Relaxed crystal structures

Th2BeSi3 (Fmmm), relaxed in r2SCAN:
{"group": "Fmmm", "cell": {"a": 7.972, "b": 8.573, "c": 13.808}, "sites": [["Th", "8f", 0.25, 0.25, 0.25], ["Th", "8h", 0, 0.2484, 0], ["Be", "8i", 0, 0, 0.3335], ["Si", "8i", 0, 0, 0.1735], ["Si", "16n", 0.2406, 0, 0.4136]]}

ThSi (Pnma), relaxed in r2SCAN:
{"group": "Pnma", "cell": {"a": 7.989, "b": 4.128, "c": 5.917}, "sites": [["Th", "4c", 0.18, 0.25, 0.1236], ["Si", "4c", 0.0379, 0.25, 0.6261]]}

Th2BeSi (Amm2), relaxed in r2SCAN:
{"group": "Amm2", "cell": {"a": 3.882, "b": 4.289, "c": 11.065}, "sites": [["Th", "2a", 0, 0, 0.14], ["Th", "2b", 0.5, 0, 0.8511], ["Si", "2a", 0, 0, 0.437], ["Be", "2b", 0.5, 0, 0.554]]}

Th2BeSi (R3m), relaxed in r2SCAN:
{"group": "R3m", "cell": {"a": 3.836, "c": 22.684}, "sites": [["Th", "3a", 0, 0, 0.102], ["Th", "3a", 0, 0, 0.9167], ["Be", "3a", 0, 0, 0.3435], ["Si", "3a", 0, 0, 0.6756]]}

Th2BeSi (R3m), no spin, relaxed in r2SCAN:
{"group": "R3m", "cell": {"a": 3.829, "c": 22.615}, "sites": [["Th", "3a", 0, 0, 0.102], ["Th", "3a", 0, 0, 0.9158], ["Be", "3a", 0, 0, 0.3429], ["Si", "3a", 0, 0, 0.6752]]}

Th2BeSi (Pmmm), relaxed in r2SCAN:
{"group": "Pmmm", "cell": {"a": 3.873, "b": 4.25, "c": 11.144}, "sites": [["Th", "1a", 0, 0, 0], ["Th", "2s", 0.5, 0, 0.3007], ["Th", "1g", 0, 0.5, 0.5], ["Be", "2t", 0.5, 0.5, 0.0993], ["Si", "2r", 0, 0.5, 0.211]]}

ThSi (Cmcm), relaxed in r2SCAN:
{"group": "Cmcm", "cell": {"a": 4.318, "b": 10.935, "c": 4.14}, "sites": [["Th", "4c", 0, 0.1406, 0.25], ["Si", "4c", 0, 0.4259, 0.25]]}

Th5Be3Si3 (Amm2), relaxed in r2SCAN:
{"group": "Amm2", "cell": {"a": 4.263, "b": 3.885, "c": 29.083}, "sites": [["Th", "2a", 0, 0, 0.8266], ["Th", "2a", 0, 0, 0.4416], ["Th", "2a", 0, 0, 0.0594], ["Th", "2a", 0, 0, 0.6742], ["Th", "2b", 0.5, 0, 0.2503], ["Si", "2b", 0.5, 0, 0.3611], ["Be", "2b", 0.5, 0, 0.9027], ["Si", "2b", 0.5, 0, 0.981], ["Be", "2b", 0.5, 0, 0.5212], ["Be", "2b", 0.5, 0, 0.5972], ["Si", "2b", 0.5, 0, 0.1403]]}
